Relaxed structures from a DFT study of a Ge dangling bond (backed by two Ge and one Si) near the interface of SiO2 on relaxed Si0.25Ge0.75(001)

They can include metastable forms and reference structures, such as a clean host or a free molecule. Learned potentials proposed many of the starting structures, and made any amorphous part.

A reaction's end (Ge70H5O72Si66, charge +1), relaxed in r2SCAN:
213
Lattice="11.2212 0 0 0 11.2212 0 0.0683 0.5976 30.4881" pbc="T T T"
O 10.567 5.576 0.087
H 2.959 10.154 0.125
O 11.176 0.311 0.354
O 3.479 10.947 0.393
Ge 6.669 1.235 0.522
Ge 1.636 7.418 0.489
O 5.399 9.307 0.463
Si 4.787 4.845 0.687
Si 6.691 6.38 0.71
Si 0.971 1.51 0.816
Si 10.084 10.391 0.809
Si 9.636 4.502 0.879
Si 5.909 8.362 1.729
Ge 5.65 2.983 1.938
Ge 2.912 5.831 1.868
Ge 8.346 0.199 2.025
Si 2.681 0.405 1.974
Ge 0.069 8.651 1.96
Ge 11.051 3.057 2.106
Ge 8.313 5.75 2.317
Ge 1.462 4.418 3.33
Ge 4.305 7.274 3.285
Ge 7.061 9.823 3.323
Ge 4.216 1.61 3.352
Ge 9.857 7.264 3.432
Ge 1.533 9.997 3.37
Ge 9.708 1.613 3.514
Ge 7.018 4.207 3.6
Ge 5.609 11.295 4.709
Ge 0.011 0.154 4.776
Si 2.821 3.009 4.758
Ge 0.035 5.786 4.785
Ge 5.567 5.754 4.799
Si 2.922 8.616 4.763
Si 8.48 8.613 4.832
Si 8.437 2.946 4.995
Ge 1.436 1.602 6.146
Ge 1.474 7.221 6.137
Ge 7.004 1.492 6.204
Si 4.177 4.363 6.177
Si 9.861 4.385 6.209
Ge 7.062 7.174 6.152
Si 4.23 9.976 6.169
Si 9.847 9.976 6.19
Ge 2.845 0.161 7.555
Ge 0.026 2.989 7.581
Ge 5.589 2.962 7.561
Ge 2.82 5.768 7.572
Ge 8.46 5.768 7.585
Ge 0.03 8.596 7.571
Ge 5.633 8.595 7.551
Ge 8.461 11.345 7.598
Ge 4.205 1.581 9.02
Ge 9.843 1.575 9.003
Ge 7.052 4.335 8.99
Ge 1.438 4.362 9.016
Ge 4.224 7.193 8.983
Ge 9.832 7.197 9.013
Ge 1.454 9.975 9.009
Ge 7.049 9.952 9.012
Si 2.844 2.995 10.406
Si 8.469 2.97 10.387
Ge 11.214 5.741 10.413
Ge 5.612 5.752 10.383
Si 2.857 8.584 10.396
Si 8.434 8.587 10.4
Ge 0.025 11.376 10.424
Ge 5.636 11.378 10.414
Si 9.806 9.96 11.747
Ge 1.464 1.611 11.805
Ge 7.083 1.6 11.796
Si 9.819 4.327 11.784
Si 4.213 4.366 11.773
Ge 1.452 7.157 11.764
Ge 7.031 7.18 11.775
Si 4.236 9.96 11.763
Ge 8.422 5.722 13.148
Ge 11.18 8.543 13.093
Ge 11.241 3.007 13.222
Ge 5.656 3.054 13.166
Ge 2.826 5.715 13.208
Ge 5.588 8.571 13.192
Ge 2.906 11.385 13.157
Ge 8.484 11.365 13.188
Ge 1.39 9.957 14.422
Ge 4.34 1.606 14.582
Ge 9.842 1.6 14.639
Ge 9.835 7.085 14.555
Ge 4.141 7.184 14.638
Ge 7.085 9.919 14.581
Ge 1.448 4.34 14.732
Ge 6.999 4.462 14.687
Si 8.508 8.524 15.93
Si 2.666 8.595 15.916
Si 2.885 2.871 16.049
Si 8.431 3.023 15.987
Ge 0.083 11.345 15.956
Ge 5.758 11.366 15.999
Ge 11.242 5.815 16.137
Ge 5.566 5.92 16.146
Ge 3.773 10.367 17.032
Si 2.042 0.857 17.126
Si 10.311 9.505 17.107
Si 7.22 1.55 17.336
Si 0.84 7.833 17.255
Si 4.271 4.296 17.387
Si 7.062 7.388 17.433
Ge 9.908 4.205 17.491
H 10.93 3.16 17.964
O 8.433 0.895 18.264
O 7.745 6.272 18.391
Si 5.557 2.666 18.546
O 3.308 5.082 18.508
O 6.495 8.55 18.462
H 3.976 10.009 18.5
O 9.889 9.923 18.646
O 1.865 0.801 18.785
O 1.036 7.709 18.903
O 4.372 1.607 18.973
Si 8.892 5.506 19.231
Si 9.014 11.08 19.365
Si 2.936 1.586 19.718
O 0.903 5.225 19.661
O 2.283 3.042 19.848
Si 2.391 4.625 19.767
O 9.955 6.618 19.771
O 6.235 3.173 19.928
Si 0.336 6.712 19.971
Si 6.66 9.165 19.956
O 7.707 10.39 20.037
O 9.983 0.616 20.442
O 8.169 4.832 20.524
O 5.216 9.693 20.501
Si 6.722 4.27 20.991
O 5.597 5.433 21.039
O 7.162 8.014 21.003
O 3.196 0.993 21.182
O 2.997 5.114 21.173
O 3.969 7.509 21.267
O 0.679 7.168 21.478
Si 4.236 5.976 21.703
Si 4.424 8.987 21.736
Si 10.564 11.462 21.917
O 10.051 9.947 22.139
O 3.134 9.826 22.209
O 0.951 11.447 22.178
O 6.858 3.509 22.397
Si 2.559 11.34 22.369
Si 6.947 7.99 22.611
O 5.54 8.767 22.923
O 9.901 1.236 23
Si 0.523 6.919 23.062
O 6.924 6.472 23.157
O 4.244 5.832 23.317
O 11.055 5.495 23.39
O 8.15 8.687 23.391
Si 9.673 9.151 23.479
O 10.762 8.007 23.718
O 3.093 0.653 23.806
O 1.952 7.019 23.797
Si 6.58 3.058 23.914
O 5.185 2.265 24.067
O 7.712 1.988 24.347
Si 9.325 1.962 24.317
O 9.819 3.476 24.294
Si 3.222 6.309 24.479
Si 10.149 4.995 24.63
Si 7.205 5.928 24.66
O 6.609 4.422 24.813
O 9.702 10.101 24.753
Si 4.077 1.397 24.854
O 8.807 5.87 24.852
O 2.793 5.014 25.335
O 3.943 7.383 25.447
O 9.844 1.255 25.686
O 3.178 2.432 25.704
O 6.547 6.99 25.71
O 4.764 11.589 25.927
O 10.986 5.074 26.008
Si 10.253 10.942 25.969
O 0.648 10.805 26.1
Si 3.219 3.882 26.391
Si 5.208 7.589 26.428
O 5.238 9.16 26.858
O 4.664 4.197 27.046
Si 4.529 10.584 27.179
O 9.607 10.334 27.33
O 2.928 10.449 27.407
Si 1.44 11.045 27.491
O 2.204 3.865 27.63
Si 10.744 5.066 27.592
O 1.352 1.391 27.832
O 5.025 6.72 27.788
O 9.24 5.576 27.942
O 10.97 3.57 28.219
Si 5.243 5.164 28.194
O 0.581 6.118 28.25
O 6.803 4.752 28.331
Si 1.212 2.882 28.408
O 5.078 11.164 28.632
Si 10.308 9.779 28.671
O 0.656 10.239 28.665
O 10.33 8.18 28.855
Si 8.076 5.429 29.048
Si 0.161 7.095 29.472
O 4.517 4.961 29.631
H 7.349 2.321 29.702
O 7.548 6.834 29.72
O 9.501 10.422 29.912
O 1.635 2.826 29.968
O 8.664 4.474 30.245
Si 5.209 11.33 30.244
H 2.716 9.048 30.42

A reaction's end (Ge70H5O72Si66, charge +1), relaxed in r2SCAN:
213
Lattice="11.2212 0 0 0 11.2212 0 0.0683 0.5976 30.4881" pbc="T T T"
O 10.572 5.572 0.1
H 4.279 8.748 0.217
O 11.146 0.329 0.338
O 3.567 11.194 0.42
Ge 6.729 1.171 0.525
Ge 1.663 7.381 0.489
O 5.114 9.217 0.464
Si 4.801 4.802 0.693
Si 6.69 6.36 0.706
Si 0.962 1.511 0.803
Si 10.111 10.368 0.805
Si 9.63 4.502 0.884
Si 2.748 0.414 1.83
Si 5.922 8.288 1.831
Ge 5.678 2.934 1.933
Ge 2.923 5.786 1.873
Ge 8.39 0.173 2.041
Ge 0.12 8.651 1.956
Ge 11.044 3.05 2.105
Ge 8.312 5.759 2.328
Ge 4.176 1.614 3.336
Ge 1.453 4.402 3.342
Ge 4.297 7.216 3.328
Ge 7.052 9.854 3.333
Ge 1.6 10.029 3.311
Ge 9.875 7.277 3.416
Ge 9.731 1.602 3.53
Ge 7.029 4.186 3.591
Ge 5.579 0.101 4.706
Ge 0.052 0.132 4.751
Si 2.829 3.009 4.766
Ge 5.588 5.716 4.823
Ge 0.035 5.79 4.783
Si 2.922 8.626 4.753
Si 8.481 8.605 4.822
Si 8.448 2.937 4.997
Ge 1.444 1.593 6.143
Ge 1.48 7.224 6.13
Ge 7.006 1.49 6.202
Si 4.173 4.353 6.194
Si 9.869 4.382 6.209
Ge 7.072 7.166 6.154
Si 4.237 9.97 6.168
Si 9.858 9.98 6.17
Ge 2.851 0.155 7.555
Ge 0.035 2.983 7.577
Ge 5.592 2.954 7.568
Ge 2.824 5.774 7.574
Ge 8.469 5.763 7.588
Ge 0.03 8.595 7.563
Ge 5.642 8.591 7.55
Ge 8.471 11.343 7.588
Ge 4.21 1.572 9.024
Ge 9.847 1.575 8.999
Ge 7.055 4.333 8.991
Ge 1.442 4.36 9.013
Ge 4.229 7.195 8.984
Ge 9.84 7.196 9.013
Ge 1.455 9.972 9.005
Ge 7.06 9.951 9.007
Si 2.848 2.993 10.405
Si 8.473 2.967 10.387
Ge 11.22 5.738 10.412
Ge 5.615 5.751 10.383
Si 2.859 8.584 10.395
Si 8.441 8.586 10.399
Ge 0.029 11.375 10.421
Ge 5.644 11.373 10.413
Si 9.811 9.96 11.746
Ge 1.467 1.611 11.804
Ge 7.088 1.599 11.796
Si 9.822 4.326 11.783
Si 4.217 4.365 11.773
Ge 1.456 7.155 11.763
Ge 7.035 7.18 11.774
Si 4.24 9.959 11.762
Ge 8.426 5.722 13.147
Ge 11.184 8.542 13.092
Ge 11.245 3.007 13.222
Ge 5.661 3.053 13.165
Ge 2.83 5.713 13.208
Ge 5.591 8.57 13.192
Ge 2.91 11.386 13.156
Ge 8.489 11.365 13.189
Ge 1.394 9.958 14.42
Ge 4.343 1.607 14.582
Ge 9.845 1.601 14.64
Ge 9.838 7.085 14.555
Ge 4.144 7.184 14.637
Ge 7.088 9.92 14.581
Ge 1.451 4.341 14.732
Ge 7.002 4.462 14.686
Si 8.511 8.525 15.93
Si 2.668 8.595 15.915
Si 2.888 2.872 16.049
Si 8.433 3.024 15.987
Ge 0.086 11.346 15.955
Ge 5.76 11.366 15.999
Ge 11.244 5.816 16.137
Ge 5.568 5.92 16.145
Ge 3.774 10.368 17.031
Si 2.044 0.858 17.127
Si 10.313 9.509 17.108
Si 7.22 1.553 17.337
Si 0.841 7.836 17.254
Si 4.271 4.298 17.388
Si 7.063 7.389 17.431
Ge 9.908 4.207 17.493
H 10.929 3.162 17.967
O 8.433 0.9 18.267
O 7.743 6.275 18.391
Si 5.557 2.668 18.547
O 3.307 5.086 18.506
O 6.494 8.552 18.459
H 3.977 10.01 18.499
O 9.892 9.931 18.647
O 1.867 0.802 18.786
O 1.037 7.714 18.901
O 4.372 1.609 18.979
Si 8.891 5.51 19.232
Si 9.013 11.084 19.368
Si 2.934 1.59 19.72
O 0.901 5.23 19.658
O 2.279 3.046 19.842
Si 2.389 4.629 19.764
O 9.954 6.623 19.769
O 6.238 3.177 19.927
Si 0.335 6.717 19.969
Si 6.657 9.168 19.953
O 7.706 10.391 20.035
O 9.977 0.621 20.45
O 8.168 4.839 20.527
O 5.212 9.698 20.495
Si 6.72 4.274 20.991
O 5.593 5.434 21.038
O 7.155 8.018 21.001
O 3.189 1.002 21.187
O 2.993 5.116 21.171
O 3.966 7.513 21.259
O 0.679 7.175 21.475
Si 4.231 5.981 21.7
Si 4.417 8.992 21.729
Si 10.558 11.467 21.926
O 10.046 9.952 22.146
O 3.124 9.828 22.198
O 0.946 11.453 22.183
O 6.855 3.514 22.398
Si 2.554 11.342 22.37
Si 6.937 7.997 22.61
O 5.53 8.777 22.918
O 9.897 1.239 23.012
Si 0.514 6.919 23.057
O 6.907 6.48 23.157
O 4.236 5.843 23.314
O 11.039 5.494 23.371
O 8.139 8.692 23.39
Si 9.664 9.152 23.483
O 10.75 8.003 23.714
O 3.094 0.644 23.808
O 1.938 7.017 23.8
Si 6.573 3.062 23.915
O 5.183 2.258 24.064
Si 9.323 1.962 24.332
O 9.833 3.471 24.322
O 7.71 2.002 24.354
Si 3.214 6.314 24.479
Si 10.143 5.003 24.622
Si 7.189 5.931 24.658
O 6.587 4.428 24.811
O 8.791 5.864 24.839
O 9.694 10.093 24.762
Si 4.075 1.394 24.855
O 2.792 5.016 25.333
O 3.934 7.389 25.449
O 9.824 1.244 25.7
O 3.174 2.434 25.697
O 6.537 6.993 25.713
O 4.762 11.593 25.938
O 10.986 5.123 25.993
Si 10.24 10.932 25.982
O 0.634 10.805 26.114
Si 3.213 3.882 26.387
Si 5.198 7.593 26.433
O 5.231 9.162 26.876
O 4.657 4.196 27.046
Si 4.513 10.587 27.186
O 9.594 10.314 27.339
O 2.915 10.435 27.391
Si 1.432 11.039 27.504
O 2.193 3.862 27.619
Si 10.737 5.07 27.574
O 1.353 1.385 27.842
O 5.015 6.721 27.793
O 9.236 5.583 27.936
O 10.948 3.559 28.161
Si 5.238 5.162 28.192
O 6.8 4.757 28.329
O 0.583 6.095 28.258
Si 1.191 2.883 28.393
Si 10.304 9.761 28.676
O 0.646 10.228 28.671
O 5.048 11.163 28.65
O 10.34 8.161 28.86
Si 8.075 5.43 29.042
Si 0.171 7.077 29.476
O 4.516 4.953 29.631
H 7.412 2.255 29.706
O 7.546 6.837 29.719
O 9.497 10.393 29.924
O 1.577 2.872 29.959
O 8.662 4.48 30.242
Si 5.081 11.446 30.254
H 2.752 9.002 30.406

A reaction's end (Ge70H5O72Si66, charge +1), relaxed in r2SCAN:
213
Lattice="11.2212 0 0 0 11.2212 0 0.0683 0.5976 30.4881" pbc="T T T"
O 10.569 5.596 0.103
O 11.155 0.311 0.342
O 3.571 11.136 0.427
Ge 6.68 1.175 0.494
O 5.327 9.293 0.466
Si 4.828 4.805 0.688
Si 6.693 6.389 0.704
Ge 1.425 7.186 0.668
Si 0.979 1.492 0.805
Si 10.076 10.392 0.812
Si 9.63 4.496 0.895
Si 5.897 8.378 1.711
Si 2.772 0.392 1.815
Ge 5.681 2.931 1.929
Ge 2.982 5.766 1.938
Ge 8.345 0.2 2.028
Ge 0.046 8.694 2.041
Ge 11.052 3.037 2.099
Ge 8.303 5.752 2.32
Ge 4.181 1.606 3.332
Ge 4.333 7.291 3.308
Ge 7.053 9.829 3.32
Ge 1.614 10.044 3.331
Ge 1.433 4.39 3.368
Ge 9.716 1.6 3.52
Ge 9.834 7.249 3.47
Ge 7.015 4.19 3.592
Ge 5.594 11.311 4.695
Ge 0.041 0.142 4.753
Si 2.84 2.999 4.771
Ge 5.579 5.739 4.806
Ge 0.033 5.788 4.811
Si 2.923 8.626 4.764
Si 8.464 8.625 4.845
Si 8.441 2.94 4.993
Ge 1.439 1.596 6.147
Ge 1.482 7.229 6.143
Ge 7.002 1.489 6.198
Si 4.178 4.364 6.186
Si 9.857 4.374 6.221
Ge 7.061 7.169 6.162
Si 4.24 9.979 6.169
Si 9.861 9.984 6.18
Ge 2.851 0.159 7.558
Ge 0.032 2.982 7.585
Ge 5.593 2.96 7.562
Ge 2.825 5.772 7.579
Ge 8.461 5.766 7.593
Ge 0.03 8.599 7.571
Ge 5.634 8.596 7.557
Ge 8.468 11.347 7.59
Ge 4.209 1.579 9.022
Ge 9.844 1.573 9.006
Ge 7.051 4.332 8.995
Ge 1.441 4.361 9.017
Ge 4.227 7.196 8.99
Ge 9.837 7.197 9.015
Ge 1.456 9.976 9.011
Ge 7.058 9.954 9.01
Si 2.847 2.995 10.408
Si 8.471 2.968 10.39
Ge 11.217 5.739 10.414
Ge 5.614 5.752 10.387
Si 2.858 8.586 10.399
Si 8.438 8.588 10.402
Ge 0.027 11.375 10.426
Ge 5.642 11.377 10.413
Ge 1.466 1.611 11.806
Ge 7.086 1.599 11.799
Si 9.821 4.326 11.786
Si 4.215 4.366 11.776
Ge 1.454 7.156 11.766
Ge 7.034 7.18 11.776
Si 4.24 9.961 11.763
Si 9.809 9.96 11.75
Ge 8.424 5.721 13.149
Ge 11.183 8.541 13.096
Ge 11.244 3.006 13.224
Ge 5.659 3.054 13.169
Ge 2.829 5.714 13.211
Ge 5.59 8.57 13.193
Ge 2.91 11.386 13.157
Ge 8.487 11.365 13.192
Ge 1.394 9.958 14.422
Ge 4.342 1.606 14.585
Ge 9.845 1.6 14.642
Ge 9.837 7.081 14.556
Ge 4.144 7.184 14.639
Ge 7.087 9.917 14.582
Ge 1.451 4.339 14.734
Ge 7.001 4.462 14.69
Si 8.509 8.52 15.929
Si 2.669 8.595 15.916
Si 8.433 3.023 15.99
Ge 0.086 11.344 15.958
Ge 5.759 11.364 15.999
Si 2.888 2.87 16.052
Ge 11.244 5.813 16.139
Ge 5.567 5.919 16.149
Ge 3.774 10.367 17.034
Si 2.044 0.857 17.13
Si 10.312 9.502 17.102
Si 7.22 1.549 17.335
Si 0.842 7.833 17.252
Si 4.271 4.296 17.393
Si 7.064 7.386 17.435
Ge 9.909 4.206 17.497
H 10.931 3.16 17.97
O 8.434 0.891 18.261
O 7.745 6.271 18.396
Si 5.559 2.665 18.549
O 3.307 5.082 18.512
O 6.498 8.548 18.464
H 3.978 10.009 18.502
O 9.886 9.916 18.642
O 1.867 0.803 18.789
O 1.037 7.713 18.9
O 4.372 1.611 18.984
Si 8.893 5.508 19.237
Si 9.015 11.075 19.361
Si 2.933 1.59 19.724
O 0.902 5.233 19.669
Si 2.389 4.628 19.772
O 9.955 6.623 19.774
O 2.277 3.045 19.852
O 6.25 3.17 19.926
Si 0.336 6.722 19.973
Si 6.662 9.165 19.957
O 7.708 10.39 20.037
O 9.99 0.607 20.435
O 8.172 4.836 20.534
O 5.217 9.693 20.5
Si 6.726 4.266 20.994
O 5.595 5.423 21.04
O 7.164 8.017 21.007
O 3.189 0.997 21.189
O 2.995 5.116 21.178
O 3.979 7.507 21.273
O 0.68 7.193 21.476
Si 4.238 5.973 21.708
Si 4.426 8.989 21.737
Si 10.562 11.455 21.913
O 10.041 9.945 22.144
O 3.132 9.822 22.204
O 0.948 11.438 22.184
O 6.857 3.503 22.4
Si 2.557 11.335 22.373
Si 6.945 7.994 22.615
O 5.543 8.779 22.925
O 9.893 1.234 22.986
Si 0.524 6.934 23.058
O 6.903 6.474 23.157
O 4.243 5.827 23.322
O 11.041 5.513 23.364
O 8.153 8.673 23.402
Si 9.671 9.155 23.49
O 10.774 8.023 23.732
O 3.094 0.641 23.811
O 1.951 7.017 23.796
Si 6.576 3.051 23.917
O 5.184 2.253 24.071
O 9.803 3.484 24.248
Si 9.323 1.966 24.301
O 7.711 1.984 24.352
Si 3.22 6.308 24.482
Si 10.133 5 24.594
Si 7.19 5.926 24.658
O 6.601 4.418 24.813
O 8.795 5.873 24.836
O 9.688 10.11 24.762
Si 4.076 1.386 24.861
O 2.786 5.016 25.338
O 3.939 7.384 25.45
O 9.866 1.275 25.669
O 3.17 2.429 25.696
O 6.54 6.984 25.716
O 4.759 11.587 25.942
O 10.97 5.063 25.974
Si 10.257 10.96 25.966
O 0.647 10.797 26.103
Si 3.207 3.876 26.388
Si 5.204 7.592 26.434
O 5.243 9.159 26.869
O 4.648 4.191 27.052
Si 4.532 10.585 27.203
O 9.608 10.376 27.339
O 2.925 10.413 27.392
Si 1.448 11.024 27.492
O 2.178 3.852 27.614
Si 10.716 5.025 27.552
O 1.351 1.365 27.845
O 5.014 6.716 27.791
O 9.228 5.563 27.927
O 10.939 3.529 28.164
Si 5.23 5.16 28.196
O 0.558 6.072 28.225
O 6.79 4.747 28.341
Si 1.19 2.864 28.393
O 5.055 11.167 28.649
Si 10.306 9.777 28.66
O 0.666 10.195 28.662
O 10.311 8.165 28.788
Si 8.068 5.424 29.043
Si 0.104 7.065 29.405
O 4.504 4.961 29.635
H 7.431 2.319 29.735
O 7.555 6.834 29.715
H 2.498 9.251 29.928
O 9.512 10.374 29.927
O 1.576 2.86 29.957
O 8.683 4.483 30.236
Si 5.103 11.348 30.281
H 3.068 9.039 30.394

A reaction's end (Ge70H5O72Si66, charge +1), relaxed in r2SCAN:
213
Lattice="11.2212 0 0 0 11.2212 0 0.0683 0.5976 30.4881" pbc="T T T"
O 10.541 5.56 0.102
O 11.178 0.267 0.335
O 3.56 11.116 0.411
Ge 6.673 1.19 0.504
Ge 1.635 7.404 0.532
O 5.367 9.3 0.461
Si 4.81 4.822 0.701
Si 6.685 6.389 0.719
Si 0.977 1.476 0.812
Si 9.611 4.476 0.894
Si 10.085 10.383 0.88
Si 5.893 8.377 1.72
Si 2.773 0.376 1.814
Ge 5.668 2.945 1.937
Ge 2.947 5.818 1.894
Ge 8.337 0.213 2.047
Ge 0.076 8.643 2.011
Ge 11.046 3.028 2.096
Ge 8.3 5.742 2.324
Ge 4.179 1.6 3.329
Ge 1.448 4.408 3.324
Ge 4.322 7.282 3.302
Ge 7.052 9.824 3.327
Ge 1.594 10.033 3.322
Ge 9.843 7.25 3.446
Ge 9.72 1.603 3.534
Ge 7.008 4.192 3.601
Si 2.83 3.008 4.749
Ge 5.593 11.309 4.696
Ge 0.043 0.137 4.758
Ge 5.572 5.746 4.806
Ge 0.034 5.779 4.789
Si 2.92 8.627 4.755
Si 8.474 8.615 4.835
Si 8.439 2.945 4.999
Ge 1.441 1.603 6.138
Ge 1.478 7.224 6.129
Ge 7 1.488 6.198
Si 4.173 4.362 6.177
Si 9.862 4.38 6.215
Ge 7.063 7.172 6.157
Si 4.234 9.978 6.164
Si 9.859 9.978 6.178
Ge 2.85 0.163 7.551
Ge 0.031 2.984 7.579
Ge 5.59 2.961 7.557
Ge 2.821 5.772 7.569
Ge 8.463 5.768 7.588
Ge 0.032 8.595 7.565
Ge 5.633 8.597 7.551
Ge 8.466 11.344 7.587
Ge 4.208 1.58 9.018
Ge 9.844 1.573 9
Ge 7.051 4.334 8.988
Ge 1.44 4.362 9.012
Ge 4.225 7.195 8.982
Ge 9.836 7.198 9.012
Ge 1.456 9.976 9.003
Ge 7.055 9.953 9.007
Si 2.847 2.996 10.403
Si 8.471 2.969 10.385
Ge 11.217 5.74 10.411
Ge 5.613 5.752 10.381
Si 2.858 8.586 10.393
Si 8.438 8.589 10.398
Ge 0.027 11.374 10.42
Ge 5.641 11.378 10.409
Si 9.809 9.961 11.745
Ge 1.466 1.611 11.801
Ge 7.086 1.6 11.794
Si 9.821 4.327 11.782
Si 4.215 4.367 11.771
Ge 1.454 7.157 11.761
Ge 7.033 7.181 11.771
Si 4.24 9.961 11.759
Ge 8.424 5.722 13.146
Ge 11.183 8.543 13.091
Ge 11.244 3.007 13.219
Ge 5.658 3.054 13.164
Ge 2.828 5.715 13.206
Ge 5.59 8.571 13.189
Ge 2.909 11.387 13.154
Ge 8.487 11.366 13.187
Ge 1.393 9.959 14.419
Ge 4.343 1.607 14.582
Ge 9.845 1.601 14.637
Ge 9.837 7.086 14.552
Ge 4.143 7.185 14.634
Ge 7.088 9.919 14.579
Ge 1.452 4.34 14.729
Ge 7 4.461 14.685
Si 8.511 8.524 15.929
Si 2.669 8.596 15.913
Si 8.432 3.022 15.986
Ge 0.086 11.346 15.955
Ge 5.76 11.365 15.998
Si 2.887 2.87 16.05
Ge 11.245 5.817 16.133
Ge 5.566 5.919 16.144
Ge 3.774 10.367 17.031
Si 2.044 0.856 17.129
Si 10.315 9.507 17.105
Si 7.22 1.55 17.336
Si 0.843 7.835 17.25
Si 4.271 4.297 17.389
Si 7.062 7.388 17.427
Ge 9.908 4.209 17.488
H 10.926 3.166 17.973
O 8.429 0.899 18.278
O 7.738 6.278 18.398
Si 5.559 2.667 18.546
O 3.305 5.079 18.513
O 6.494 8.554 18.456
H 3.975 10.01 18.5
O 9.896 9.929 18.648
O 1.868 0.799 18.791
O 1.039 7.711 18.901
O 4.373 1.611 18.986
Si 8.891 5.51 19.227
Si 9.015 11.079 19.368
Si 2.934 1.589 19.722
O 0.897 5.228 19.669
Si 2.385 4.625 19.768
O 9.952 6.624 19.772
O 2.275 3.042 19.858
O 6.245 3.165 19.93
Si 6.66 9.164 19.949
Si 0.333 6.718 19.966
O 7.716 10.38 20.046
O 9.983 0.611 20.455
O 8.172 4.837 20.527
O 5.218 9.696 20.499
Si 6.726 4.269 20.986
O 5.593 5.424 21.035
O 7.152 8.006 20.996
O 3.193 1 21.192
O 2.99 5.115 21.176
O 3.972 7.507 21.262
O 0.673 7.184 21.475
Si 4.234 5.973 21.697
Si 4.424 8.987 21.729
Si 10.567 11.469 21.928
O 3.131 9.822 22.203
O 10.046 9.964 22.179
O 0.953 11.447 22.198
O 6.865 3.513 22.399
Si 2.564 11.337 22.371
Si 6.935 7.982 22.601
O 5.536 8.77 22.92
O 9.913 1.251 23.013
Si 0.516 6.92 23.053
O 6.9 6.466 23.153
O 4.244 5.832 23.312
O 11.022 5.504 23.365
O 8.146 8.662 23.384
Si 9.661 9.137 23.494
O 10.772 8.015 23.732
O 3.104 0.633 23.817
O 1.939 6.992 23.799
Si 6.579 3.064 23.913
O 5.189 2.259 24.064
Si 9.331 1.978 24.324
O 9.844 3.482 24.344
O 7.72 2.005 24.358
Si 3.217 6.292 24.475
Si 10.139 5.021 24.626
Si 7.181 5.93 24.657
O 6.588 4.424 24.816
O 8.783 5.872 24.842
O 9.647 10.051 24.806
Si 4.096 1.381 24.856
O 2.805 4.982 25.32
O 3.921 7.373 25.449
O 9.851 1.243 25.685
O 3.185 2.396 25.723
O 6.527 6.994 25.708
O 4.796 11.58 25.929
O 10.983 5.159 25.996
Si 10.237 10.935 25.962
O 0.637 10.753 26.079
Si 3.219 3.861 26.391
Si 5.187 7.581 26.432
O 5.223 9.152 26.867
O 4.651 4.178 27.063
Si 4.571 10.598 27.204
O 9.661 10.377 27.378
O 2.937 10.484 27.38
Si 1.489 11.118 27.379
O 2.174 3.845 27.604
Si 10.719 5.101 27.576
O 1.238 1.4 27.791
O 4.996 6.709 27.785
O 9.226 5.623 27.936
O 10.918 3.584 28.158
Si 5.233 5.157 28.204
O 6.8 4.771 28.317
O 0.587 6.096 28.272
Si 1.153 2.907 28.391
O 0.708 10.218 28.647
O 5.073 11.17 28.648
Si 10.232 9.733 28.715
O 10.38 8.161 28.841
Si 8.065 5.447 29.049
H 1.321 9.819 29.313
Si 0.184 7.049 29.517
O 4.516 4.954 29.64
H 7.422 2.317 29.735
O 7.544 6.852 29.721
O 1.562 2.823 29.937
O 9.51 10.389 29.961
O 8.656 4.478 30.227
Si 5.109 11.347 30.294
H 2.586 9.1 30.353
